Relaxed structures: Tc3Al on amorphous SiO2

The learned potential PET-MAD made the oxide and the electrode by melting and quenching. DFT then relaxed the atoms toward forces of 0.1 eV/Å.

A periodic stack of oxide and electrode (Al21O68Si34Tc61), relaxed in r2SCAN:
184
Lattice="10.5 0 0 0 10.5 0 0 0 26.36" pbc="T T T"
Si 5.058 1.726 0.014
O 3.46 8.128 -0.001
O 4.683 0.146 0.05
O 3.683 2.545 0.12
O 1.458 6.183 0.242
Si 1.878 7.757 0.215
O 6.05 8.406 0.334
O 7.958 3.82 0.448
Si 4.599 9.121 0.59
O 8.443 9.611 0.586
Si 2.378 3.066 0.89
O 6.134 2.025 1.19
Si 7.399 8.563 1.222
O 8.253 7.174 1.438
O 1.404 8.628 1.494
Si 7.532 2.74 1.619
O 1.712 1.863 1.726
O 8.692 1.618 1.885
O 2.83 4.226 1.921
O 4.336 9.256 2.177
O 6.883 8.983 2.701
Si 8.501 6.693 2.947
O 10.168 9.934 2.859
Si 1.191 9.29 2.974
O 7.23 3.424 3.082
Si 9.382 0.843 3.159
Si 1.573 1.649 3.329
O 9.535 5.436 3.318
Si 5.411 9.29 3.376
O 2.045 0.092 3.51
Si 3.188 4.111 3.491
O 4.722 3.666 3.636
O 7.067 6.408 3.659
O 0.028 1.815 3.771
O 5.637 0.242 4.032
O 9.319 7.657 4.041
O 1.683 8.079 3.957
O 2.363 2.836 4.106
O 2.906 5.578 4.098
O 8.258 0.645 4.286
Si 6.159 3.499 4.307
O 4.83 8.312 4.487
Si 9.848 6.254 4.748
Si 2.22 6.836 4.862
Si 6.832 0.707 5.015
O 6.343 2.239 5.344
Si 7.022 6.11 5.262
O 6.305 4.692 5.377
O 0.791 6.2 5.42
O 8.601 5.868 5.769
O 6.257 7.224 6.124
O 3.206 7.287 6.073
Si 4.726 8.146 6.161
O 6.952 10.399 6.391
Al 2.804 0.957 7.591
Tc 5.473 1.973 7.682
Al 9.581 2.708 7.755
Tc 5.1 9.96 7.796
Al 7.955 10.072 7.879
Tc 8.617 5.279 8.036
Al 9.343 7.849 8.067
Tc 0.404 10.192 8.166
Al 0.71 4.784 8.334
Tc 6.681 7.496 8.332
Tc 1.448 7.372 8.437
Tc 3.792 3.113 8.696
Al 5.529 5.152 8.677
Tc 4.07 7.321 8.712
Al 2.812 9.466 9.143
Tc 1.282 2.415 9.262
Tc 7.031 3.055 9.355
Tc 9.352 1.014 9.67
Tc 2.967 5.174 9.688
Tc 6.81 0.626 10.022
Tc 4.243 1.088 10.079
Tc 9.285 3.749 10.087
Tc 5.42 9.074 10.06
Tc 7.614 5.834 10.203
Tc 10.152 6.436 10.187
Tc 0.107 8.889 10.219
Tc 8.081 8.575 10.296
Tc 1.501 0.344 10.889
Tc 2.175 7.441 10.892
Tc 4.881 6.692 10.996
Tc 5.462 3.926 11.124
Al 0.997 4.511 11.092
Al 2.938 2.871 11.3
Tc 7.914 2.283 11.796
Tc 0.088 2.219 11.872
Tc 3.76 9.35 11.888
Tc 9.375 10.448 12.067
Al 6.848 9.506 12.309
Tc 5.373 1.207 12.357
Tc 9.157 4.79 12.383
Tc 3.197 5.303 12.354
Tc 8.9 7.451 12.455
Al 6.728 5.768 12.565
Tc 1.019 9.182 12.819
Tc 0.749 6.363 12.871
Tc 2.781 0.99 12.978
Tc 3.218 7.538 13.526
Tc 4.018 3.346 13.65
Tc 1.155 3.635 13.575
Tc 6.552 3.319 13.691
Tc 7.609 0.845 14.059
Tc 9.154 2.954 14.223
Tc 4.987 9.503 14.209
Tc 6.828 7.811 14.313
Tc 0.24 0.883 14.369
Tc 9.097 9.178 14.406
Al 4.975 5.726 14.601
Tc 7.656 5.386 14.937
Al 0.961 7.847 14.989
Tc 2.424 5.266 15.056
Tc 10.11 5.491 15.05
Tc 5.122 1.337 15.176
Tc 2.57 10.018 15.159
Tc 2.527 2.13 15.284
Tc 7.327 2.892 16.097
Tc 3.386 7.364 16.124
Tc 0.35 3.26 16.18
Al 7.11 9.834 16.204
Tc 4.701 3.711 16.291
Al 9.044 1.15 16.406
Tc 5.766 7.546 16.478
Tc 9.975 9.222 16.626
Al 8.438 7.215 16.829
Al 0.972 0.823 17.048
Tc 6.466 5.258 17.049
Tc 0.55 6.333 17.008
Al 4.495 9.815 17.039
Tc 1.88 8.9 17.237
Al 2.412 4.197 17.39
Al 8.982 4.616 17.404
Tc 3.33 1.613 17.497
Al 5.824 1.696 17.656
O 2.994 2.3 20.332
O 4.275 4.846 20.321
O 2.876 9.958 20.291
O 7.471 0.666 20.475
O 4.572 7.63 20.493
O 9.574 9.407 20.733
O 5.464 2.565 20.889
Si 2.548 0.899 21.044
Si 4.054 3.373 21.015
Si 4.116 9.126 20.984
O 5.207 10.343 21.007
O 0.943 0.904 21.205
Si 6.135 1.157 21.277
Si 4.517 6.176 21.27
Si 8.226 10.071 21.411
Si 10.492 10.263 21.818
O 7.161 9.067 22.125
O 5.832 5.799 22.209
O 3.228 6.207 22.272
O 9.154 0.396 22.522
O 3.318 0.912 22.501
O 3.512 3.672 22.535
O 3.626 8.858 22.514
O 6.701 1.41 22.782
O 0.787 9.36 22.883
Si 3.206 5.036 23.403
Si 3.726 10.156 23.479
Si 6.539 8.975 23.646
Si 5.884 5.987 23.862
O 5.303 10.048 23.943
O 5.842 7.585 23.984
Si 7.101 1.987 24.231
O 8.069 3.281 24.162
O 1.797 5.081 24.187
O 4.492 5.306 24.392
O 7.895 9.092 24.517
Si 1.042 9.575 24.468
O 2.546 10.218 24.607
O 7.153 5.515 24.773
O 5.69 2.26 24.981
O 10.282 10.361 25.133
O 7.91 1.026 25.242
O 1.093 8.169 25.221
Si 8.27 4.431 25.301
O 9.791 5.049 25.29
Si 8.698 10.152 25.439
Si 0.911 5.033 25.563
O 1.26 3.611 26.236

A periodic stack of oxide and electrode (Al21O68Si34Tc61), relaxed in r2SCAN:
184
Lattice="10.5 0 0 0 10.5 0 0 0 27.2447" pbc="T T T"
O 3.884 0.933 0.091
O 1.471 6.69 0.15
O 2.851 4.475 0.663
O 5.492 9.496 0.825
Si 6.889 8.71 0.941
O 10.151 8.322 1.17
Si 4.451 0.112 1.34
O 8.032 9.744 1.4
Si 0.633 7.08 1.479
O 10.289 0.4 1.944
O 1.883 2.204 1.851
O 10.299 5.752 1.918
O 3.191 9.774 1.94
O 6.731 7.482 2.02
Si 2.656 3.645 2.079
Si 9.481 9.5 2.07
O 5.193 1.171 2.311
Si 0.532 1.671 2.624
O 1.636 7.656 2.628
O 10.104 3.028 2.689
O 4.205 7.442 2.782
O 4.034 3.382 2.879
Si 2.973 8.5 2.922
Si 0.078 4.569 3.012
O 1.706 4.505 3.083
Si 5.71 7.791 3.24
Si 4.864 2.149 3.562
O 9.288 8.925 3.58
O 5.872 9.411 3.603
O 0.952 1.067 4.076
O 9.867 5.044 4.348
O 6.138 2.763 4.36
O 2.958 9.144 4.401
O 3.953 1.246 4.577
O 6.024 7.401 4.81
Si 9.128 8.772 5.197
Si 6.154 9.029 5.193
Si 3.57 10.349 5.304
O 7.449 4.866 5.464
Si 0.746 0.629 5.622
Si 8.963 5.511 5.596
O 9.13 7.17 5.626
Si 7 3.267 5.674
O 7.66 9.366 5.656
O 8.443 2.528 5.837
O 10.268 9.811 5.776
O 4.938 9.749 6.009
O 2.251 0.204 6.244
O 0.32 1.97 6.397
O 9.634 4.654 6.865
O 6.182 2.832 7.022
Si 9.544 2.83 7.078
Tc 4.447 2.696 8.355
Tc 2.34 0.162 8.659
Al 7 2.034 8.706
Al 8.954 10.421 8.813
Tc 0.554 4.894 8.927
Tc 8.437 5.129 8.921
Tc 1.172 8.529 8.919
Tc 1.704 2.46 8.959
Tc 9.343 7.707 9.059
Al 6.744 7.156 9.171
Al 3.847 8.358 9.168
Tc 6.458 9.664 9.182
Tc 9.421 2.532 9.422
Tc 6.036 4.655 9.428
Tc 4.607 0.641 9.581
Tc 3.2 4.184 9.84
Tc 1.969 6.504 9.989
Tc 0.44 0.422 10.311
Tc 4.725 6.161 10.682
Tc 8.348 8.723 10.943
Tc 5.305 2.814 10.998
Al 9.78 5.96 10.974
Tc 7.748 0.804 11.072
Tc 7.859 3.758 11.064
Tc 0.877 3.955 11.189
Tc 5.404 8.659 11.173
Tc 2.635 1.979 11.338
Tc 0.502 8.431 11.321
Tc 2.779 9.835 11.26
Tc 7.338 6.387 11.855
Tc 9.688 2.108 12.07
Al 5.101 0.57 12.2
Al 2.946 7.351 12.154
Tc 3.441 4.689 12.373
Al 1.067 0.512 12.83
Al 6.099 4.284 13.108
Tc 0.926 5.848 13.079
Tc 9.255 7.385 13.115
Tc 9.216 10.12 13.053
Tc 9.093 4.384 13.188
Tc 5.294 6.799 13.219
Al 6.832 9.23 13.246
Tc 7.248 1.872 13.32
Tc 1.598 2.973 13.585
Tc 4.23 2.451 13.709
Tc 1.455 8.697 13.676
Tc 4.042 9.215 13.704
Tc 10.023 2.008 14.682
Tc 7.602 5.79 14.744
Tc 3.037 6.778 14.76
Tc 5.423 0.503 15.001
Al 2.548 0.601 14.964
Tc 3.122 4.298 15.078
Al 8.005 0.378 15.242
Al 0.279 4.589 15.234
Tc 8.285 8.257 15.282
Al 0.008 9.967 15.323
Al 0.195 7.177 15.389
Tc 5.826 3.262 15.512
Tc 5.675 8.245 15.45
Al 5.27 5.7 15.676
Tc 8.407 3.528 15.825
Tc 2.059 8.67 16.375
Tc 1.691 2.7 16.568
Tc 3.977 1.86 16.825
Tc 4.298 9.789 16.936
Tc 1.774 5.725 17.01
Tc 9.097 5.915 16.986
Tc 9.61 1.095 17.218
Tc 7.202 1.856 17.271
Tc 1.473 0.363 17.417
Tc 4.022 7.113 17.418
Tc 6.929 7.231 17.358
Tc 9.201 9.091 17.375
Tc 6.754 9.832 17.39
Al 3.909 4.372 17.741
Al 6.812 4.562 17.718
Al 10.278 3.801 17.866
Al 0.432 7.442 18.128
Tc 5.369 2.477 18.583
Al 2.838 9.048 18.947
Tc 5.328 8.184 18.983
O 10.458 3.84 19.798
O 4.842 1.828 20.813
O 2.286 3.056 20.825
O 8.336 5.111 20.854
O 5.873 6.698 20.865
O 0.311 1.283 21.035
Si 0.704 2.833 20.963
Si 9.922 4.897 21.024
O 0.083 9.021 21.093
Si 3.789 3.031 21.372
O 4.472 4.476 21.369
O 0.098 6.338 21.377
Si 7.389 6.289 21.467
O 8.322 7.588 21.623
Si 9.937 7.744 21.869
Si 0.222 10.431 21.924
O 0.016 3.806 22.103
Si 5.15 5.747 22.073
Si 4.834 1.123 22.355
O 4.131 10.168 22.495
O 6.641 5.554 22.752
O 9.343 10.46 22.811
O 3.801 2.318 22.859
O 1.526 10.318 22.885
O 4.102 6.321 23.119
O 6.228 1.169 23.171
O 10.099 8.086 23.474
Si 2.914 9.85 23.565
Si 9.184 9.347 24.013
O 2.841 8.307 24.053
O 7.721 8.679 24.197
O 0.06 2.255 24.414
Si 3.84 7.109 24.516
Si 6.401 1.22 24.808
O 3.269 0.194 24.88
O 5.258 7.766 24.968
O 7.902 1.752 25.172
Si 6.548 8.677 25.321
O 9.612 10.262 25.306
Si 9.493 1.407 25.386
O 5.132 2.073 25.374
O 6.158 10.244 25.428
O 3.212 6.072 25.613
Si 0.887 2.865 25.734
Si 3.691 1.419 25.835
O 2.433 2.42 25.805
O 1.034 4.472 25.976
O 10.263 2.076 26.706
Si 2.176 5.402 26.717
O 7.179 8.132 26.704

A periodic stack of oxide and electrode (Al21O68Si34Tc61), relaxed in r2SCAN:
184
Lattice="10.5 0 0 0 10.5 0 0 0 27.4843" pbc="T T T"
Si 0.574 10.018 0.096
O 2.773 7.21 0.187
O 10.272 2.616 0.352
Si 2.131 5.74 0.363
Si 9.95 7.184 0.614
O 0.583 6.035 0.782
O 0.262 0.301 1.494
Si 2.911 3.111 1.51
O 2.799 4.749 1.479
O 5.555 8.654 1.507
Si 0.142 1.914 1.783
O 9.325 7.764 1.972
O 1.58 2.513 2.226
O 4.173 2.476 2.292
O 6.095 0.572 2.514
Si 5.972 9.465 2.846
O 9.518 2.208 2.914
Si 5.33 1.828 3.219
Si 8.738 7.947 3.449
O 7.407 8.9 3.423
O 6.265 3.096 3.632
O 8.354 6.45 3.91
O 4.706 9.276 3.873
O 3.712 4.953 4.334
O 9.973 8.419 4.444
Si 9.486 2.623 4.493
O 2.358 0.257 4.593
O 4.778 1.182 4.623
O 9.75 4.229 4.612
O 1.452 6.497 4.645
Si 3.916 10.304 4.879
O 0.179 1.777 5.15
Si 8.843 5.484 5.104
Si 6.752 3.43 5.159
Si 2.914 6.09 5.197
O 8.037 2.374 5.262
O 2.674 2.696 5.381
Si 0.403 7.506 5.447
Si 1.688 1.398 5.581
Si 3.764 3.829 5.564
O 7.42 4.85 5.586
O 3.653 7.343 5.819
O 5.295 3.466 5.966
O 9.779 6.438 6.086
O 3.829 9.723 6.393
O 2.962 4.985 6.538
O 1.348 8.321 6.485
Si 3.03 8.376 7.03
O 1.63 0.966 7.119
Al 3.195 5.433 8.303
Al 8.118 2.477 8.601
Tc 2.786 1.249 8.72
Al 9.658 6.491 8.901
Tc 5.377 3.704 9.072
Al 9.288 9.349 9.051
Tc 0.104 1.273 9.179
Tc 5.385 1.337 9.18
Tc 10.337 3.98 9.232
Tc 7.617 4.891 9.28
Tc 5.56 6.421 9.311
Al 6.046 9.202 9.252
Tc 3.492 7.759 9.446
Tc 2.233 3.355 9.617
Tc 1.395 9.314 9.681
Tc 7.826 0.548 10.17
Tc 1.432 6.097 10.261
Tc 7.776 7.634 10.347
Tc 3.767 10.094 10.299
Tc 3.955 5.045 10.719
Tc 6.892 3.15 11.066
Tc 10.213 7.899 11.068
Tc 1.794 1.185 11.19
Tc 9.524 2.511 11.158
Tc 4.13 2.332 11.278
Tc 9.377 5.163 11.304
Al 10.066 10.466 11.514
Tc 5.941 0.429 11.634
Al 6.451 5.774 11.611
Tc 1.247 3.975 11.797
Al 5.303 8.311 11.758
Tc 1.927 8.816 12.091
Tc 8.042 9.216 12.541
Tc 3.363 6.655 12.551
Tc 0.749 6.475 12.843
Al 3.682 10.469 12.927
Tc 8.073 1.424 12.986
Tc 4.658 4.411 13.062
Al 8.589 6.744 13.08
Tc 7.584 4.117 13.246
Al 0.276 1.912 13.288
Tc 2.83 2.39 13.515
Al 5.624 2.087 13.737
Tc 10.327 8.693 13.681
Tc 9.973 4.308 13.973
Tc 6.127 7.04 13.978
Tc 6.093 9.894 14.01
Tc 2.169 4.818 14.238
Tc 1.57 10.493 14.526
Al 2.273 7.844 14.796
Al 9.42 0.374 15.077
Tc 4.129 6.031 15.194
Tc 0.02 6.452 15.336
Tc 8.067 8.333 15.266
Tc 4.229 0.555 15.421
Tc 8.026 2.644 15.424
Tc 6.057 4.343 15.37
Al 8.174 5.618 15.387
Tc 3.816 3.256 15.599
Tc 1.006 2.67 15.66
Al 5.126 8.552 15.895
Tc 7.021 0.149 16.256
Al 0.079 8.825 16.268
Tc 9.906 4.251 16.822
Tc 1.973 4.965 16.818
Tc 6.314 6.434 16.896
Tc 2.686 9.578 16.913
Tc 5.868 2.267 16.984
Tc 0.841 0.624 17.085
Tc 9.195 1.974 17.44
Tc 3.699 7.038 17.358
Tc 8.953 6.992 17.517
Tc 3.127 1.841 17.573
Tc 1.385 7.257 17.729
Tc 8.773 9.879 17.691
Al 7.45 4.273 17.753
Al 4.579 4.505 17.777
Tc 4.906 10.399 17.816
Tc 1.22 3.083 18.241
Al 6.697 8.526 18.184
Tc 10.358 5.728 18.819
O 8.692 0.942 19.183
Al 4.983 2.103 19.374
Si 8.86 1.384 20.711
O 9.436 2.939 20.742
O 10.431 5.425 21.253
O 10.253 8.196 21.289
O 9.978 0.42 21.41
O 7.484 1.377 21.554
Si 5.852 1.605 21.66
O 5.161 0.119 21.912
Si 9.794 3.987 21.891
Si 0.082 6.848 22.133
Si 10.024 9.538 22.231
O 8.516 4.428 22.811
O 1.532 7.047 22.848
O 0.341 3.298 22.927
O 8.566 9.378 22.902
O 5.623 2.419 23.098
O 3.428 8.918 23.076
O 9.429 6.781 23.27
O 0.782 9.503 23.282
Si 4.709 9.886 23.281
Si 1.982 8.434 23.623
O 6.014 9.032 23.791
Si 8.854 5.473 24.027
Si 7.571 9.364 24.154
O 4.269 0.567 24.328
Si 4.93 2.056 24.521
Si 0.138 3.387 24.543
O 7.613 0.336 24.811
O 10.139 4.902 24.854
O 3.926 3.246 24.969
O 7.603 5.8 24.981
O 9.466 2.474 25.17
O 2.112 8.193 25.224
O 1.451 2.877 25.28
O 8.116 8.32 25.259
O 5.879 1.929 25.834
Si 2.744 3.451 26.043
Si 7.698 7.002 26.084
Si 6.974 0.822 26.218
O 10.415 0.406 26.405
O 2.391 4.989 26.422
O 4.346 8.848 26.504
Si 9.581 1.777 26.621
Si 2.799 8.489 26.667
O 6.347 7.307 26.892
O 6.515 10.027 27.043
O 8.086 1.513 27.145
O 8.82 6.56 27.145
O 3.006 2.649 27.431
O 0.008 8.522 27.406
Si 5.679 8.702 27.381
O 2.159 9.807 27.368

A periodic stack of oxide and electrode (Al21O68Si34Tc61), relaxed in r2SCAN:
184
Lattice="10.5 0 0 0 10.5 0 0 0 26.6031" pbc="T T T"
Si 6.519 4.71 0.122
O 2.628 9.349 0.105
O 5.216 5.643 0.281
O 9.638 3.307 0.596
O 7.85 5.327 0.795
Si 3.734 6.043 0.774
O 7.739 9.669 0.835
O 6.276 3.311 0.898
O 1.684 2.867 1.116
O 10.385 5.772 1.207
Si 9.206 4.666 1.368
O 3.749 7.458 1.575
Si 2.629 8.63 1.572
O 3.15 4.921 1.769
O 1.185 7.991 1.89
O 4.106 2.457 1.97
Si 2.793 3.394 2.162
O 9.076 7.788 2.245
Si 8.432 9.271 2.229
Si 5.622 2.897 2.312
Si 10.497 6.995 2.272
O 9.626 10.263 2.647
O 2.936 9.724 2.706
O 6.594 1.796 3.014
O 9.055 4.357 2.96
O 7.238 9.458 3.328
O 5.484 4.131 3.397
O 6.574 6.935 3.615
O 2.3 3.372 3.702
O 0.214 6.258 3.715
O 0.63 1.451 3.815
Si 9.989 0.355 4.114
Si 6.306 8.463 4.16
Si 3.54 9.976 4.173
O 4.081 1.005 4.267
Si 9.79 5.021 4.262
O 4.807 8.951 4.351
Si 7.274 1.77 4.505
O 8.732 1.227 4.618
Si 1.228 2.664 4.707
O 0.134 3.867 5.032
Si 5.829 4.051 4.985
O 7.258 3.292 5.07
Si 7.173 6.454 5.079
O 8.621 5.767 5.15
O 10.257 9.769 5.254
O 2.511 9.861 5.402
O 6.303 0.955 5.535
Si 4.779 1.495 5.645
O 7.012 8.026 5.643
O 6.024 5.483 5.688
O 4.728 3.129 5.759
O 1.799 1.924 6.039
Si 2.316 0.418 6.723
O 3.981 0.852 6.873
Al 10.352 9.611 7.002
Tc 7.506 8.832 7.696
Al 9.426 7.03 8.184
Al 2.274 7.596 8.318
Al 8.774 1.484 8.482
Tc 3.931 3.536 8.508
Tc 8.207 4.524 8.747
Al 5.609 5.417 8.761
Tc 1.638 10.038 8.914
Tc 4.1 0.928 9.093
Tc 0.624 5.494 9.058
Tc 4.726 8.089 9.142
Al 6.378 2.476 9.17
Tc 9.309 9.516 9.245
Tc 6.478 10.205 9.289
Tc 7.192 7.318 9.542
Al 1.762 2.966 9.675
Tc 3.044 5.556 9.819
Tc 9.758 3.34 10.228
Tc 0.638 7.755 10.34
Tc 0.119 0.949 10.458
Tc 3.212 8.7 10.727
Tc 4.436 3.311 10.819
Tc 8.989 6.288 10.772
Tc 7.022 4.417 10.895
Tc 8.123 1.282 11.04
Tc 2.643 0.744 11.062
Tc 5.048 6.2 11.203
Tc 5.355 0.778 11.391
Al 0.711 5.237 11.498
Al 6.286 8.697 11.545
Tc 8.985 9.17 11.689
Al 1.014 9.447 12.33
Tc 1.273 2.84 12.382
Tc 3.021 4.723 12.516
Tc 6.569 2.583 12.567
Tc 9.087 3.772 12.564
Tc 2.288 7.113 12.552
Tc 9.834 0.974 12.92
Tc 7.492 5.816 12.992
Al 3.782 2.064 13.136
Tc 9.983 7.205 13.073
Tc 4.214 9.942 13.071
Tc 4.847 7.385 13.307
Tc 7.114 10.484 13.368
Tc 5.173 4.392 13.579
Tc 0.922 5.054 14.028
Tc 7.779 8.177 14.012
Tc 1.654 0.765 14.053
Al 2.546 8.685 14.486
Tc 9.819 9.59 14.609
Tc 8.257 1.746 14.726
Tc 0.123 2.756 14.77
Tc 5.535 1.709 15.039
Tc 7.464 3.985 14.953
Tc 3.23 6.011 15.022
Tc 2.819 3.359 15.148
Tc 6.16 6.304 15.092
Tc 9.102 5.934 15.235
Tc 5.29 8.864 15.361
Al 3.526 0.36 15.614
Tc 0.968 7.157 15.709
Tc 7.438 10.217 16.083
Tc 5.089 4.257 16.214
Tc 1.206 9.849 16.356
Al 0.939 4.568 16.625
Al 7.48 7.742 16.723
Tc 1.399 1.795 16.797
Tc 9.198 3.442 16.95
Tc 3.424 8.393 16.901
Tc 9.458 0.984 16.963
Al 6.867 2.307 17.144
Al 4.005 2.299 17.314
Tc 7.512 5.173 17.289
Tc 9.635 8.881 17.307
Tc 2.786 6.016 17.519
Al 5.268 6.545 17.501
Al 5.352 10.303 17.515
Tc 9.711 6.437 17.623
Al 2.763 0.04 18.335
Al 1.335 8.006 18.415
Tc 0.211 10.423 18.827
O 3.869 4.995 19.582
O 1.653 3.187 20.529
O 6.546 4.038 20.513
O 9.381 4.21 20.644
Si 2.745 4.439 20.697
Si 5.153 4.897 20.733
O 1.469 5.46 21.019
O 9.666 10.093 21.053
O 8.235 1.937 21.175
Si 7.965 3.553 21.213
Si 0.439 4.157 21.167
O 5.557 6.379 21.267
O 7.718 7.929 21.3
O 4.017 4.208 21.748
Si 8.822 8.914 21.939
Si 8.962 0.799 22.043
Si 6.507 7.287 22.212
O 0.29 3.769 22.734
O 8.025 10.14 22.726
O 7.738 3.879 22.775
O 9.754 8.051 22.952
O 5.744 8.513 22.954
O 9.91 1.361 23.232
O 7.162 6.373 23.368
O 1.444 5.787 23.764
Si 7.762 4.99 23.939
Si 0.318 4.668 24.063
O 2.446 8.108 24.319
Si 5.397 9.271 24.342
O 4.005 10.18 24.319
O 9.31 5.207 24.358
Si 9.983 8.375 24.545
O 0.271 9.79 24.586
Si 10.158 0.766 24.741
Si 1.777 6.799 24.958
O 6.5 10.154 25.078
O 6.849 4.476 25.16
O 8.541 8.544 25.246
Si 3.333 9.038 25.288
O 0.887 4.024 25.414
O 0.305 7.316 25.435
O 8.76 0.695 25.541
O 4.773 8.23 25.461
O 0.639 1.569 25.71
Si 7.87 9.892 25.854
O 2.693 6.207 26.137
Si 0.588 2.936 26.56

A periodic stack of oxide and electrode (Al21O68Si34Tc61), relaxed in r2SCAN:
184
Lattice="10.5 0 0 0 10.5 0 0 0 27.4519" pbc="T T T"
Si 0.548 6.544 0.078
O 1.144 2.258 0.233
Si 0.204 3.598 0.334
O 4.51 8.565 0.605
O 6.94 10.313 0.593
O 0.744 5.06 0.715
O 0.716 10.18 0.742
O 0.189 7.611 1.24
Si 5.411 5.633 1.259
O 9.516 3.33 1.433
O 6.649 6.745 1.421
O 3.972 6.287 1.631
Si 0.898 8.952 1.805
Si 3.891 7.898 1.942
O 2.419 8.527 2.132
Si 7.33 10.445 2.145
O 8.86 0.468 2.213
O 6.011 4.762 2.537
O 6.335 1.066 2.772
O 8.644 5.453 2.804
Si 7.122 5.977 2.805
Si 9.356 4.02 2.883
O 7.179 9.147 3.114
O 0.204 9.439 3.198
O 4.707 8.178 3.312
Si 9.951 0.352 3.4
O 0.552 1.567 3.351
O 0.372 4.2 3.502
O 3.929 1.148 3.794
O 8.534 3.068 3.926
Si 5.5 1.016 4.126
O 6.85 6.873 4.096
Si 6.116 8.37 4.144
Si 0.857 2.88 4.293
O 9.124 0.618 4.799
O 2.359 2.81 4.797
O 5.553 10.011 4.842
Si 2.946 1.307 5.069
O 6.066 2.044 5.236
Si 8.98 2.192 5.235
O 2.073 0.045 5.577
O 10.451 2.75 5.64
O 6.038 8.133 5.955
O 3.848 1.456 6.428
O 8.137 2.42 6.572
Si 5.473 9.581 6.611
Si 6.58 1.912 6.823
O 6.753 0.182 6.869
Tc 0.1 6.134 7.197
Tc 3.131 10.002 7.24
Tc 3.799 7.503 7.383
Al 5.219 5.048 7.718
Tc 3.656 2.907 7.771
Tc 6.785 7.172 7.947
Tc 2.542 4.986 7.957
Tc 7.937 4.847 8.238
Tc 7.83 9.622 8.321
Tc 1.679 7.634 8.383
Tc 0.055 4.193 8.592
Tc 9.209 7.287 8.649
Tc 5.987 2.875 8.933
Al 10.192 1.415 9.158
Tc 4.382 0.819 9.281
Tc 5.1 9.006 9.339
Tc 1.919 10.035 9.528
Tc 4.052 6.652 9.644
Tc 2.252 2.263 9.714
Tc 7.262 0.67 10.043
Tc 6.541 5.693 10.137
Tc 9.73 9.616 10.139
Tc 4.076 4.21 10.174
Tc 1.589 5.402 10.193
Tc 7.329 8.151 10.399
Al 7.846 3.221 10.533
Tc 9.187 5.506 10.541
Al 0.019 3.313 10.99
Tc 0.093 7.455 10.951
Tc 2.504 8.157 10.963
Tc 5.051 2.129 11.48
Tc 3.325 0.165 11.654
Tc 0.796 0.978 11.725
Tc 5.165 7.798 11.766
Tc 6.085 10.13 11.896
Tc 8.843 1.26 11.962
Tc 2.575 2.999 12.131
Al 5.645 4.625 12.223
Al 3.316 5.797 12.209
Tc 8.586 9.12 12.504
Tc 0.834 5.162 12.567
Tc 0.792 9.255 12.659
Tc 8.593 4.173 12.844
Tc 7.246 6.596 12.756
Tc 6.79 2.343 13.162
Tc 9.632 6.948 13.411
Tc 3.433 8.743 13.45
Tc 0.337 2.807 13.496
Al 4.808 0.572 14.021
Tc 4.34 3.238 14.032
Tc 2.255 0.819 14.055
Tc 1.882 6.787 14.17
Tc 7.555 0.27 14.321
Tc 4.739 6.278 14.255
Al 6.176 8.531 14.257
Al 10.177 0.559 14.52
Tc 6.633 4.53 14.564
Tc 2.343 4.243 14.764
Al 10.176 4.897 14.871
Tc 9.109 8.78 15.075
Tc 8.726 2.693 15.163
Tc 1.098 8.978 15.195
Al 7.936 6.446 15.59
Tc 3.727 9.189 15.841
Tc 6.039 2.127 15.917
Tc 0.666 2.572 16.013
Al 3.388 2.053 16.104
Tc 2.959 6.658 16.338
Al 4.62 4.588 16.398
Tc 5.874 10.197 16.4
Tc 0.077 6.762 16.525
Al 8.403 0.751 16.831
Al 5.462 7.396 16.767
Tc 1.596 0.416 16.867
Al 7.362 3.957 16.993
Tc 7.755 8.587 17.015
Al 1.761 4.646 17.323
Tc 9.732 4.751 17.434
Al 10.111 9.289 17.595
Al 2.01 8.464 17.775
Al 3.9 0.226 17.948
Al 7.928 6.392 18.415
O 6.988 5.857 19.78
Si 10.331 4.845 19.897
O 0.656 6.278 20.257
O 0.7 3.459 20.351
O 9.057 4.739 20.969
Si 7.598 5.442 21.212
O 1.768 1.028 21.429
O 1.723 8.655 21.484
Si 0.838 2.418 21.605
Si 1.203 7.049 21.601
O 9.855 1.644 21.766
O 8.972 9.191 21.766
O 7.852 6.824 22.016
O 6.603 4.495 22.098
O 2.354 6.018 22.129
Si 1.646 10.118 22.301
Si 9.354 0.183 22.39
O 10.446 7.109 22.602
Si 8.973 7.782 22.642
O 1.537 3.437 22.761
O 4.09 4.137 22.961
O 7.931 0.481 23.079
Si 2.565 4.711 23.1
O 0.232 10.221 23.132
Si 5.676 3.918 23.301
O 2.706 10.229 23.523
O 6.057 2.333 23.556
Si 7.323 1.508 24.149
O 8.641 7.86 24.22
O 8.556 2.523 24.487
O 2.366 5.44 24.577
O 5.982 4.66 24.698
O 1.807 8.181 24.767
Si 2.238 9.756 25.016
Si 2.551 6.848 25.382
O 7.07 0.683 25.531
O 4.112 7.242 25.633
O 1.159 0.262 25.721
Si 8.619 7.415 25.774
O 6 8.93 25.962
O 3.51 9.782 26.004
Si 8.857 2.752 26.054
Si 6.668 4.876 26.137
O 7.501 6.264 26.053
O 10.082 3.773 26.293
O 9.977 6.731 26.337
Si 4.522 8.599 26.444
O 8.456 8.87 26.506
Si 7.177 9.877 26.513
O 7.535 3.556 26.594
O 9.439 1.337 26.734
O 2.002 6.795 26.898
Si 0.495 0.854 27.089
O 5.476 4.98 27.249
